Relaxed crystal structures

ScInS2 (R-3m), relaxed in r2SCAN:
{"group": "R-3m", "cell": {"a": 3.753, "c": 22.29}, "sites": [["Sc", "3a", 0, 0, 0], ["In", "3b", 0, 0, 0.5], ["S", "6c", 0, 0, 0.2691]]}

InAlS2 (I4/mcm), relaxed in r2SCAN:
{"group": "I4/mcm", "cell": {"a": 7.893, "c": 5.988}, "sites": [["In", "4a", 0, 0, 0.25], ["Al", "4b", 0, 0.5, 0.25], ["S", "8h", 0.153, 0.653, 0]]}

InAlS2 (I4/mcm), relaxed in r2SCAN:
{"group": "I4/mcm", "cell": {"a": 7.907, "c": 5.841}, "sites": [["In", "4c", 0, 0, 0], ["Al", "4b", 0, 0.5, 0.25], ["S", "8h", 0.1538, 0.6538, 0]]}

NaInAl2S4 (P4/mcc), relaxed in r2SCAN:
{"group": "P4/mcc", "cell": {"a": 7.593, "c": 5.948}, "sites": [["In", "2b", 0, 0, 0], ["Na", "2c", 0.5, 0.5, 0.25], ["Al", "4f", 0, 0.5, 0.25], ["S", "8m", 0.1685, 0.3512, 0]]}

KInZrS4 (P21/m), relaxed in r2SCAN:
{"group": "P2_1/m", "cell": {"a": 6.573, "b": 7.468, "c": 7.951, "beta": 104.78}, "sites": [["In", "2e", -0.0026, 0.25, -0.0087], ["Zr", "2b", 0.5, 0, 0], ["K", "2e", 0.1812, 0.25, 0.4979], ["S", "2e", 0.4054, 0.25, 0.1882], ["S", "2e", 0.5936, 0.25, 0.8088], ["S", "4f", 0.8898, 0.0029, 0.1875]]}

InAlSiS4 (P-42c), relaxed in r2SCAN:
{"group": "P-42c", "cell": {"a": 7.836, "c": 5.752}, "sites": [["In", "2e", 0, 0, 0], ["Al", "2d", 0, 0.5, 0.25], ["Si", "2b", 0.5, 0, 0.25], ["S", "8n", 0.1498, 0.3503, -0.0155]]}

CsIn4S5 (C2/m), relaxed in r2SCAN:
{"group": "C2/m", "cell": {"a": 33.626, "b": 3.937, "c": 8.16, "beta": 89.61}, "sites": [["Cs", "4i", 0.1989, 0, 0.501], ["In", "4i", 0.2001, 0, 0.0007], ["In", "4i", -0.0001, 0, 0.3299], ["In", "4i", 0.3983, 0, 0.3251], ["In", "4i", 0.6017, 0, 0.3208], ["S", "4i", 0.0672, 0, 0.1889], ["S", "4i", 0.2681, 0, 0.1702], ["S", "4i", 0.4667, 0, 0.1923], ["S", "4i", 0.6697, 0, 0.1814], ["S", "4i", 0.8672, 0, 0.186]]}

In3GaS4 (P21/m), relaxed in r2SCAN:
{"group": "P2_1/m", "cell": {"a": 4.826, "b": 7.756, "c": 10.355, "beta": 90.72}, "sites": [["Ga", "2e", 0.1354, 0.25, 0.1312], ["In", "2e", 0.8948, 0.25, 0.8984], ["In", "4f", 0.6204, -0.0003, 0.3782], ["S", "2e", -0.048, 0.25, 0.338], ["S", "2e", 0.0571, 0.25, 0.6649], ["S", "4f", 0.4232, 0.0092, 0.1523]]}

In3GaS4 (P-6m2), relaxed in r2SCAN:
{"group": "P-6m2", "cell": {"a": 3.814, "c": 33.315}, "sites": [["Ga", "2h", "1/3", "2/3", 0.0368], ["In", "2i", "2/3", "1/3", 0.2021], ["In", "2i", "2/3", "1/3", 0.2861], ["In", "2h", "1/3", "2/3", 0.458], ["S", "2i", "2/3", "1/3", 0.0656], ["S", "2h", "1/3", "2/3", 0.1659], ["S", "2h", "1/3", "2/3", 0.3223], ["S", "2i", "2/3", "1/3", 0.4218]]}

InAlS2 (C2/m), relaxed in r2SCAN:
{"group": "C2/m", "cell": {"a": 10.964, "b": 5.833, "c": 7.06, "beta": 110.2}, "sites": [["In", "4i", 0.3297, 0, 0.3665], ["Al", "4g", 0, 0.2483, 0], ["S", "4i", 0.0484, 0, 0.2603], ["S", "4i", 0.6634, 0, 0.0324]]}

In3GaS4 (R3m), relaxed in r2SCAN:
{"group": "R3m", "cell": {"a": 7.645, "c": 24.86}, "sites": [["Ga", "3a", 0, 0, 0.049], ["Ga", "3a", 0, 0, 0.9476], ["In", "9b", 0.5041, 0.4959, 0.054], ["In", "9b", 0.504, 0.496, 0.9424], ["S", "9b", 0.1556, 0.8444, 0.0955], ["S", "9b", 0.1557, 0.8443, 0.9011], ["S", "3a", 0, 0, 0.7725], ["S", "3a", 0, 0, 0.557]]}

In3GaS4 (Cm), relaxed in r2SCAN:
{"group": "Cm", "cell": {"a": 13.207, "b": 7.627, "c": 8.614, "beta": 104.96}, "sites": [["Ga", "2a", 0.0255, 0, 0.153], ["Ga", "2a", 0.4673, 0, 0.8059], ["In", "2a", 0.5191, 0, 0.1246], ["In", "2a", 0.9701, 0, 0.8342], ["In", "4b", 0.2772, 0.2482, 0.1464], ["In", "4b", 0.2209, 0.2523, 0.8124], ["S", "2a", 0.8904, 0, 0.2838], ["S", "4b", 0.1245, 0.2417, 0.2727], ["S", "2a", 0.3862, 0, 0.2891], ["S", "2a", 0.2879, 0, 0.6758], ["S", "4b", 0.5258, 0.2419, 0.6865], ["S", "2a", 0.7817, 0, 0.6686]]}
